Relaxed structures from a DFT study of interstitial H near the interface of amorphous Al2O3 on amorphous SiO2

They can include metastable forms and reference structures, such as a clean host or a free molecule. Learned potentials proposed many of the starting structures, and made any amorphous part.

A periodic cell (Al104HO296Si70, charge -1), relaxed in HSE06:
471
Lattice="11 11 0 -11 11 0 0 0 24.3453" pbc="T T T"
Al 2.356 19.415 0.043
Al 2.513 2.892 0.148
Al 2.383 8.444 0.085
Al -5.615 11.991 0.125
Al 5.366 12.043 0.088
Al 2.485 13.909 0.149
O 2.86 17.346 0.207
O 2.892 6.331 0.256
Si -3.866 7.432 0.275
Si 7.103 7.439 0.28
O 4.184 8.758 0.347
O 1.04 1.95 0.364
Si -2.099 5.168 0.423
O -6.843 8.718 0.372
O 1.028 12.966 0.375
Si -2.131 16.17 0.428
O -6.886 13.166 0.502
O 4.06 13.164 0.505
O -8.667 10.296 0.602
O 2.356 10.325 0.621
Al 5.992 15.817 0.584
Al -5.029 15.856 0.613
Al 0.834 11.225 0.749
Al -10.171 11.222 0.77
Al -0.502 13.812 0.847
Al -0.484 2.813 0.859
O -3.359 4.376 1.147
O -4.933 6.546 1.183
O 6.044 6.572 1.212
O -1.525 12.505 1.21
O 9.456 12.535 1.216
O -3.377 15.369 1.16
Al -1.172 18.791 1.233
Al -1.151 7.77 1.292
O -2.909 8.316 1.287
O 8.071 8.316 1.286
Al -7.202 10.041 1.595
Al 3.825 10.072 1.596
O -1.447 17.056 1.639
O -1.454 6.036 1.669
O 1.904 8.027 1.746
O -5.872 11.191 1.739
O 5.158 11.229 1.712
O 1.843 18.998 1.696
O 2.638 3.642 1.789
O 2.633 14.699 1.774
Al 2.38 17.324 1.939
Al 2.389 6.343 1.966
O -5.575 15.12 2.1
O 5.433 15.104 2.074
Al -6.816 13.933 2.182
Al 4.167 13.945 2.173
O -0.075 3.539 2.417
O -0.09 14.554 2.398
O -10.388 10.869 2.526
O 0.604 10.871 2.512
Al -2.5 12.261 2.574
Al 8.51 12.27 2.592
O -0.491 19.536 2.609
O -0.474 8.542 2.651
O -3.516 10.835 2.8
O 7.492 10.844 2.802
Al -5.567 6.768 2.919
Al -3.592 9.091 2.86
Al 7.404 9.102 2.86
Al 1.264 9.213 2.9
O 1.186 16.538 2.95
Al 1.248 20.194 2.877
Al -3.868 4.118 2.994
Al -0.674 5.141 3.002
O 1.2 5.527 2.958
Al 5.428 6.787 2.954
O -5.189 8.446 2.988
O 5.804 8.468 3.007
Al -3.879 15.114 3.006
Al -0.686 16.154 2.986
O -3.923 13.271 3.088
O 7.086 13.279 3.099
Al 1.526 3.68 3.206
O 3.687 6.44 3.222
O -7.939 9.876 3.177
O 3.081 9.92 3.182
Al 1.511 14.689 3.193
O 3.684 17.435 3.184
Al -5.078 11.855 3.262
Al 5.924 11.875 3.254
O -6.585 12.982 3.64
O 4.407 12.996 3.631
O -2.243 4.385 3.696
O -2.248 15.392 3.687
Al 0.316 0.878 3.937
O 1.648 1.998 3.929
O -4.642 5.603 3.929
Al 0.306 11.885 3.92
O 1.642 13.005 3.901
O -4.633 16.613 3.945
O -1.416 12.359 3.98
O 9.596 12.355 3.993
O -2.606 8.392 4.109
O 8.393 8.394 4.104
O -0.825 6.264 4.336
O -0.835 17.266 4.326
Al -0.805 18.994 4.338
Al -0.793 7.994 4.361
O 2.752 15.072 4.439
O 2.764 4.065 4.453
O 0.995 8.559 4.541
O 0.977 19.549 4.518
Al -7.14 10.281 4.683
Al 3.87 10.301 4.691
O -5.457 10.829 4.685
O 5.551 10.856 4.685
Al 3.034 5.748 4.804
Al 3.03 16.755 4.777
Al -7.844 13.334 4.998
Al 3.145 13.344 4.987
Al -1.869 5.189 5.349
Al -1.867 16.186 5.344
Al -1.593 2.385 5.42
O -0.141 3.343 5.41
Al -1.596 13.372 5.419
O -0.137 14.317 5.416
O -10.753 10.89 5.463
O 0.235 10.904 5.455
O -7.44 8.803 5.622
O 3.575 8.813 5.621
O -8.007 11.525 5.606
O 2.987 11.542 5.604
O 4.415 5.704 5.836
Al -4.782 5.94 5.758
Al -3.111 8.211 5.813
Al 7.898 8.212 5.812
O 4.403 16.71 5.821
Al -4.772 16.936 5.772
O -3.005 6.386 6.001
Al 1.895 8.326 5.986
O -2.991 17.386 6.017
Al 1.873 19.328 5.972
O -2.63 3.652 6.069
O -3.029 10.037 6.12
O 7.98 10.04 6.114
O -2.628 14.648 6.062
O 1.995 17.589 6.123
O 2.01 6.59 6.157
O -4.895 7.726 6.18
O 6.117 7.724 6.174
O -1.163 8.344 6.197
Al -4.499 11.027 6.227
Al 6.512 11.035 6.226
O -1.158 19.339 6.188
Al -1.312 10.431 6.443
Al 9.695 10.435 6.44
Al -9.406 11.144 6.591
Al 1.585 11.156 6.58
O -4.435 12.666 6.598
O 6.568 12.668 6.617
O -0.712 5.486 6.738
O -1.511 12.235 6.747
O 9.502 12.24 6.74
O -7.465 13.952 6.695
O 3.522 13.964 6.688
O -0.698 16.476 6.725
Al -6.271 8.527 6.898
Al 4.743 8.527 6.89
Al -0.019 3.939 7.025
Al -0.024 14.922 7.028
O -4.896 15.587 7.027
O 6.092 15.594 7.015
Al -3.888 14.162 7.157
Al 7.105 14.173 7.157
Al 4.344 4.542 7.275
O 1.697 9.524 7.349
O -5.405 10 7.268
O 5.612 9.996 7.26
Al 4.334 15.549 7.266
O -9.312 9.508 7.355
Al -1.186 6.916 7.626
Al -1.184 17.904 7.611
O 1.27 1.454 7.698
O 1.553 4.231 7.675
O 1.262 12.458 7.7
O 1.543 15.231 7.684
Al 1.837 16.942 7.837
Al 1.845 5.939 7.889
Al 2.515 2.804 8.242
O -0.887 10.482 8.184
O 10.117 10.484 8.179
Al 2.514 13.809 8.248
Al -0.49 1.318 8.326
O 3.56 5.861 8.339
Al -0.494 12.311 8.333
O 3.538 16.872 8.331
O -0.871 3.115 8.368
O -0.875 14.108 8.378
O 0.452 6.965 8.469
O -2.256 8.125 8.511
O -7.01 8.751 8.525
O 4.005 8.751 8.516
O 0.463 17.955 8.462
O -2.235 19.114 8.514
O -2.299 5.708 8.748
O -2.283 16.694 8.747
Al -8.575 9.379 9.021
Al 2.442 9.399 9.002
Al -5.301 9.609 9.008
Al 5.711 9.6 9.001
O -3.642 14.288 8.958
O 7.357 14.307 8.954
O -6.741 14.607 8.982
O 4.255 14.621 8.975
Al -2.078 9.714 9.222
Al 8.933 9.708 9.217
Al -2.024 4.058 9.327
O -3.69 10.389 9.336
O 7.319 10.376 9.327
Al -2.028 15.046 9.339
Al -3.27 7.007 9.408
Al -3.247 17.996 9.41
O -4.794 7.92 9.625
O 6.227 7.906 9.616
O -5.953 11.11 9.735
O 5.058 11.113 9.71
Al -5.165 14.634 9.844
Al 5.832 14.651 9.84
O 1.928 2.721 9.929
O 1.935 13.72 9.94
O -8.582 10.853 9.972
O 2.43 10.867 9.959
Al 3.73 5.316 10.121
O 1.755 5.456 10.128
Al 3.719 16.331 10.121
O -0.169 1.032 10.161
Al 0.678 6.886 10.249
O -0.173 12.031 10.171
O 1.759 16.442 10.174
Al 0.681 17.865 10.241
O 1.905 8.212 10.268
O 1.892 19.2 10.309
O -5.373 16.272 10.399
O 5.616 16.293 10.39
Al -4.342 11.632 10.54
Al 6.665 11.636 10.511
O -1.48 9.867 10.825
O 9.529 9.865 10.821
Al -9.426 12.237 10.811
Al 1.575 12.233 10.813
O -1.231 4.163 10.869
O -2.716 12.212 10.934
O 8.291 12.215 10.899
O -1.271 15.144 10.897
O -3.228 6.761 11.136
O 4.016 6.857 11.086
Al -6.989 10.819 11.121
Al 4.026 10.833 11.101
O -5.085 13.4 11.123
O 5.914 13.397 11.1
O -3.215 17.731 11.137
O 4 17.861 11.118
Al 1.508 3.958 11.248
Al -5.144 6.968 11.229
Al 5.866 6.953 11.212
O -0.688 7.267 11.182
Si -1.352 11.409 11.199
Si 9.65 11.411 11.184
O -0.68 18.239 11.185
Al 1.539 14.947 11.282
Si 2.95 7.976 11.57
Si 2.927 18.967 11.623
O 3.306 4.156 11.673
O 3.338 15.141 11.681
O 3.712 9.309 11.83
O -7.322 9.31 11.877
O 5.805 10.915 11.937
O -5.21 10.91 11.96
Si -1.954 7.084 12.146
O -7.937 11.969 12.071
O 3.071 11.958 12.072
Si -1.944 18.058 12.15
O 0.929 2.37 12.174
O -3.416 3.969 12.208
O 0.94 13.359 12.185
O -3.435 14.975 12.295
Si -1.837 4.293 12.364
Si -1.851 15.273 12.4
O 0.881 4.97 12.547
Si 6.441 13.944 12.596
Si -4.595 13.953 12.629
O 0.923 15.939 12.607
O 2 7.37 12.693
O -0.807 11.61 12.704
O 10.183 11.619 12.691
O -4.994 7.741 12.802
O 6.012 7.745 12.773
O 2 18.359 12.775
O -1.762 5.749 13.023
O -1.737 16.736 13.049
O -2.427 19.226 13.149
O -2.436 8.247 13.153
Si -0.231 2.009 13.291
Si 3.666 4.03 13.277
Si -0.214 12.995 13.308
O 5.32 14.846 13.332
O -5.73 14.861 13.338
Si 3.719 15.012 13.277
O -1.284 3.193 13.373
O -1.271 14.179 13.401
Si 1.604 6.008 13.517
Si -4.937 11.225 13.525
Si 6.092 11.228 13.499
O -4.182 12.676 13.537
O 6.861 12.671 13.502
Si 1.661 16.965 13.573
Si -7.789 12.102 13.706
Si 3.236 12.089 13.706
Si -3.931 8.384 13.823
Si 7.072 8.384 13.796
O 3.015 5.312 14.023
O -7.917 13.688 13.991
O 3.12 13.677 13.992
O 3.096 16.298 14.037
O -4.145 9.989 14.142
O 6.883 9.99 14.11
O -6.382 11.489 14.195
O 4.653 11.487 14.181
O -8.905 11.212 14.441
O 2.128 11.198 14.45
O 0.61 6.537 14.636
O 0.123 1.749 14.829
O 0.154 12.73 14.843
O 0.723 17.376 14.795
O 7.001 7.682 15.245
O -3.969 7.68 15.272
Si 1.066 11.636 15.599
Si -9.967 11.659 15.584
O -1.313 5.46 16.118
Si -0.108 6.539 16.075
O 0.216 21.41 16.149
O 0.243 10.401 16.176
Si 0.021 17.514 16.224
O -0.712 8.018 16.4
O -0.602 18.993 16.419
O -1.155 16.424 16.461
Si 6.838 7.767 16.847
O -9.181 12.38 16.763
O 1.869 12.376 16.761
Si -4.076 7.74 16.882
O 1.084 6.247 17.098
O -5.551 7.207 17.299
O 5.387 7.197 17.255
O -3.871 9.324 17.329
Si -0.328 9.33 17.255
O 7.082 9.334 17.299
O 1.158 17.295 17.334
Si -0.287 20.341 17.25
O -2.98 3.845 17.52
Si -2.163 5.295 17.517
O 8.142 12.072 17.511
O -3.197 17.664 17.529
O -3.132 6.618 17.555
O -2.861 12.14 17.607
O 1.698 14.76 17.737
Si -2.149 16.471 17.748
O 1.532 3.773 17.762
O 3.192 8.256 17.892
O -2.781 14.96 17.905
O -7.718 8.341 17.954
Si 7.962 10.509 18.046
Si 1.789 2.248 18.108
O 9.443 9.893 18.053
O -1.552 9.977 18.075
Si -3.053 10.538 18.087
Si 1.885 13.217 18.116
Si 1.716 5.31 18.237
O 3.326 5.64 18.181
Si 4.166 7.017 18.273
Si -6.746 7.096 18.34
Si 1.859 16.251 18.322
O 3.415 16.697 18.346
O 0.725 8.963 18.399
Si 7.935 13.476 18.39
O 0.785 20.026 18.398
Si -2.972 13.485 18.575
O -1.11 5.322 18.678
O -7.768 13.041 18.819
Si 2.217 8.977 18.943
O 3.308 13.01 18.857
Si -8.743 9.016 19
O 6.458 13.193 19.047
O -1.294 16.985 19.029
O 0.691 1.603 19.131
O 2.667 10.505 19.064
O 0.758 12.63 19.143
O -4.455 13.299 19.228
O -8.326 10.515 19.32
O -3.812 10.745 19.518
O 7.297 10.72 19.517
O -2.059 2.584 19.674
O 1.087 5.579 19.681
O 4.649 7.164 19.83
Si 3.344 11.723 19.844
O -1.918 13.413 19.829
O 1.096 16.258 19.759
O -6.259 7.255 19.894
H -1.005 7.325 19.883
Si -7.73 11.87 19.932
Si 6.329 11.918 20.05
Si -4.688 11.972 20.146
Si -0.48 5.987 20.209
O 4.84 11.335 20.168
O -6.222 11.558 20.296
Si -0.364 16.708 20.326
O 2.345 19.106 20.344
O 2.363 8.22 20.364
Si 0.807 12.296 20.745
Si 0.711 1.548 20.764
Si -1.527 3.359 21.026
O -1.55 4.935 20.998
Si -7.339 7.51 21.077
Si 3.647 7.523 21.062
O 2.38 12.064 21.124
O -1.25 15.634 21.143
O -0.103 11.066 21.222
O -8.705 12.348 21.16
Si -1.346 14.049 21.219
O 0.015 2.886 21.301
O -0.11 0.335 21.415
O -0.11 17.856 21.399
O 6.631 12.374 21.539
O 0.178 13.572 21.497
O -4.301 12.317 21.645
O 0.163 6.462 21.751
O 3.346 17.189 21.933
O 3.37 6.226 21.967
O 4.381 8.617 22.009
O -6.713 8.607 22.082
O -0.94 8.828 22.102
O -1.055 20.076 22.063
O -2.422 2.865 22.298
Si -0.872 10.377 22.491
O -2.259 13.615 22.472
Si 10.048 10.595 22.581
Si -0.037 18.929 22.591
Si 0.132 7.729 22.673
O -2.363 10.989 22.697
Si 7.692 12.593 22.716
O 8.596 11.259 22.788
Si -3.211 12.352 22.813
O 1.611 8.36 22.937
O 1.486 19.352 22.927
O 2.503 4.067 23.281
Si 3.415 5.38 23.33
Si 5.053 9.175 23.328
O 2.477 15.072 23.264
Si 3.412 16.367 23.315
Si -5.965 9.15 23.368
O -5.923 10.721 23.375
O 5.127 10.748 23.35
O -4.545 8.391 23.557
O 6.469 8.407 23.55
O -6.046 15.927 23.623
O 4.942 15.923 23.615
O -2.964 6.275 23.905
O -0.145 10.538 23.904
O -3.038 17.244 23.909
O -0.598 18.442 24.027
O -0.239 21.509 24.014
O 6.83 12.86 24.064
O -1.02 4.16 24.242
O -0.379 7.448 24.193
O -4.04 12.601 24.178
O -1.041 15.175 24.237
